Relaxed structures: I-42d AgInTe2(001) on P21/c TaON(11-1)

2 cells of AgInTe2(001) on 2 of TaON(11-1), with [010] along [101]; the film is strained by +1.2% and −2.8% in the plane and +1.4% along its normal. The learned potential PET-MAD placed the film on the substrate, for up to three pairs of terminations. DFT then relaxed up to 6 Å on each side of the interface, with the rest of the substrate held and the rest of the film rigid, and the same atoms of each slab alone.

The interface (14 Ag, 14 In, 48 N, 48 O, 48 Ta and 28 Te atoms), relaxed in r2SCAN+rVV10:
200
Lattice="6.5438 0 0 -0.3362 12.6887 0 0 0 56" pbc="T T F"
O 4.089 2.143 7.326
O 0.649 8.487 7.326
N 1.186 1.317 7.624
N 4.29 7.661 7.624
N 5.754 4.385 7.668
N 2.314 10.729 7.668
O 5.665 0.135 8.082
Ta 5.869 2.36 8.093
O 2.225 6.479 8.082
Ta 2.429 8.705 8.093
Ta 4.271 5.789 8.336
Ta 0.831 12.133 8.336
O 2.901 4.214 8.375
O 6.005 10.558 8.375
Ta 0.931 5.063 8.639
Ta 4.035 11.407 8.639
Ta 2.66 2.187 8.671
Ta 5.764 8.532 8.671
N 3.007 0.143 9.105
N 6.111 6.487 9.105
N 0.81 3.153 9.343
N 3.914 9.498 9.343
O 4.774 2.341 9.691
O 1.334 8.686 9.691
O 3.967 6.031 10.267
O 0.528 12.375 10.267
N 1.282 5.365 10.656
N 4.386 11.709 10.656
N 2.562 2.02 10.841
N 5.666 8.365 10.841
Ta 5.969 6.264 11.146
Ta 2.529 12.609 11.146
Ta 1.175 3.397 11.387
O 5.7 4.272 11.357
Ta 4.279 9.741 11.387
O 2.26 10.617 11.357
Ta 4.399 2.723 11.613
Ta 0.959 9.067 11.613
O 6.407 1.862 11.699
O 2.967 8.206 11.699
Ta 2.67 6.247 11.886
Ta 5.774 12.591 11.886
N 3.019 4.136 12.142
N 6.123 10.48 12.142
N 4.255 0.787 12.369
N 0.815 7.132 12.369
O 1.554 0.071 12.701
O 4.658 6.415 12.701
O 0.877 3.72 13.373
O 3.981 10.065 13.373
N 4.733 3.007 13.707
N 1.293 9.351 13.707
N 2.523 6.002 13.938
N 5.626 12.346 13.938
Ta 2.867 3.895 14.195
Ta 5.971 10.239 14.195
O 2.597 1.918 14.426
O 5.701 8.262 14.426
Ta 4.587 1.079 14.469
Ta 1.147 7.424 14.469
Ta 1.284 0.358 14.671
O 6.378 5.863 14.713
Ta 4.388 6.702 14.671
O 2.938 12.207 14.713
Ta 6.108 3.886 14.944
Ta 2.668 10.23 14.944
N 6.453 1.779 15.201
N 3.013 8.124 15.201
N 4.243 4.774 15.431
N 0.803 11.119 15.431
O 1.554 4.061 15.766
O 4.658 10.405 15.766
O 4.317 1.366 16.438
O 0.877 7.71 16.438
N 1.629 0.652 16.772
N 4.733 6.997 16.772
N 5.963 3.648 17.003
N 2.523 9.992 17.003
Ta 6.307 1.541 17.26
Ta 2.867 7.885 17.26
Ta 4.587 5.069 17.533
O 2.597 5.908 17.49
Ta 1.147 11.414 17.533
O 5.701 12.252 17.49
Ta 1.284 4.348 17.735
Ta 4.388 10.692 17.735
O 3.274 3.509 17.778
O -0.166 9.853 17.778
Ta 3.004 1.532 18.009
Ta 6.108 7.876 18.009
N -0.091 5.769 18.266
N 3.013 12.114 18.266
N 1.139 2.42 18.496
N 4.243 8.765 18.496
O 4.994 1.707 18.831
O 1.554 8.051 18.831
O 4.317 5.356 19.503
O 0.877 11.701 19.503
N 1.627 4.623 19.832
N 4.733 11.001 19.826
N 2.865 1.294 20.068
N 5.953 7.635 20.059
Ta 6.307 5.532 20.32
Ta 2.881 11.872 20.304
O 2.576 9.912 20.498
Ta 1.483 2.707 20.616
O 6.029 3.556 20.559
Ta 4.58 9.052 20.574
Ta 4.714 2.014 20.823
Ta 1.259 8.362 20.815
O 0.172 1.149 20.865
O 3.274 7.514 20.851
Ta 2.99 5.52 21.059
Ta 6.11 11.84 21.066
N -0.122 9.759 21.344
N 3.329 3.402 21.387
N 1.144 6.412 21.534
N 4.583 0.068 21.577
O 4.95 5.709 21.87
O 1.593 12.044 21.905
O 4.216 9.49 22.499
O 1.179 3.008 22.576
N 5.072 2.309 22.939
N 1.636 8.625 22.875
N 2.833 5.296 23.109
N 6.001 11.626 23.111
Ta 3.174 3.222 23.507
O 5.995 7.553 23.501
Ta -0.251 9.575 23.506
Ta 4.966 0.355 23.6
Ta 1.498 6.747 23.616
O 2.965 1.202 23.778
O 0.131 5.182 23.826
Ta 4.665 6.02 23.803
Ta 1.363 12.265 23.813
Ta 6.453 3.208 24.139
Ta 3.118 9.426 24.092
O 3.347 11.612 24.106
N 0.286 1.011 24.441
N 3.281 7.425 24.478
N 4.596 4.168 24.646
N 1.287 10.423 24.594
O 4.943 9.605 24.886
O 1.763 3.34 24.987
Te 5.786 1.224 26.281
Te 0.387 6.669 26.311
Ag 4.992 4.551 26.952
In 2.305 4.151 27.067
In 1.306 8.18 28.369
Ag 4.704 12.017 28.37
Te 3.218 1.21 28.887
Te 3.718 7.125 29.026
Te 0.063 4.12 29.158
Te 0.127 10.479 29.328
Ag 1.753 5.862 30.609
In 4.959 2.484 30.688
In 4.849 8.925 30.839
Ag 1.739 12.326 30.806
Te 0.163 0.966 32.331
Te 3.294 4.127 32.323
Te -0.005 7.31 32.331
Te 3.126 10.471 32.323
Ag 1.741 2.543 33.985
In 4.918 5.713 33.96
Ag 1.573 8.887 33.985
In 4.75 12.058 33.96
Te 3.416 0.972 35.546
Te 0.048 4.108 35.543
Te 3.248 7.316 35.546
Te -0.12 10.453 35.543
Ag 4.997 2.55 37.188
In 1.644 5.716 37.188
Ag 4.829 8.895 37.188
In 1.476 12.06 37.188
Te 0.106 0.955 38.757
Te 3.351 4.138 38.765
Te -0.062 7.299 38.757
Te 3.183 10.482 38.765
In 1.731 2.541 40.394
Ag 4.929 5.715 40.42
In 1.562 8.885 40.394
Ag 4.761 12.06 40.42
Te 3.404 0.936 41.977
Te 0.06 4.144 41.981
Te 3.236 7.281 41.977
Te -0.108 10.489 41.981
In 5.043 2.535 43.6
Ag 1.449 5.884 43.631
In 4.875 8.879 43.6
Ag 1.281 12.228 43.631
Te 3.198 4.099 45.045
Te 3.03 10.443 45.045
Te 0.152 1.11 45.383
Te -0.016 7.454 45.383
In 4.387 6.12 46.567
In 4.219 12.464 46.567
Ag 2.631 2.177 46.854
Ag 2.463 8.521 46.854
Te 3.161 0.385 48.739
Te 2.993 6.73 48.739

The strained slab of I-42d AgInTe2(001) alone (14 Ag, 14 In and 28 Te atoms), relaxed in r2SCAN+rVV10:
56
Lattice="6.5438 0 0 -0.3362 12.6887 0 0 0 38.4" pbc="T T F"
Te 0.704 0.698 7.648
Te 0.536 7.043 7.648
Ag 5.394 0.252 9.505
Ag 5.227 6.597 9.505
In 1.31 2.122 9.789
In 1.141 8.466 9.789
Te -0.076 4.226 10.994
Te -0.244 10.57 10.995
Te 3.421 0.92 11.227
Te 3.253 7.264 11.227
In 5.013 2.631 12.786
Ag 1.525 5.632 12.758
In 4.844 8.975 12.786
Ag 1.357 11.976 12.758
Te 3.286 4.17 14.345
Te 3.118 10.515 14.345
Te 0.155 1.009 14.353
Te -0.013 7.353 14.353
Ag 1.733 2.587 16.007
In 4.91 5.757 15.982
Ag 1.565 8.931 16.007
In 4.742 12.101 15.982
Te 3.408 1.016 17.568
Te 0.04 4.152 17.565
Te 3.239 7.36 17.568
Te -0.128 10.496 17.565
Ag 4.989 2.594 19.21
In 1.636 5.759 19.21
Ag 4.821 8.938 19.21
In 1.468 12.104 19.21
Te 0.098 0.998 20.779
Te 3.343 4.181 20.787
Te -0.07 7.343 20.779
Te 3.175 10.525 20.787
In 1.722 2.585 22.416
Ag 4.92 5.759 22.442
In 1.554 8.929 22.416
Ag 4.752 12.103 22.442
Te 3.396 0.98 24
Te 0.052 4.188 24.003
Te 3.228 7.324 24
Te -0.116 10.532 24.003
In 5.035 2.578 25.622
In 4.867 8.922 25.622
Ag 1.441 5.927 25.653
Ag 1.273 12.272 25.653
Te 3.19 4.142 27.067
Te 3.022 10.486 27.067
Te 0.144 1.153 27.405
Te -0.024 7.498 27.405
In 4.379 6.163 28.589
In 4.211 12.508 28.589
Ag 2.623 2.22 28.876
Ag 2.455 8.565 28.876
Te 3.153 0.429 30.761
Te 2.985 6.773 30.761
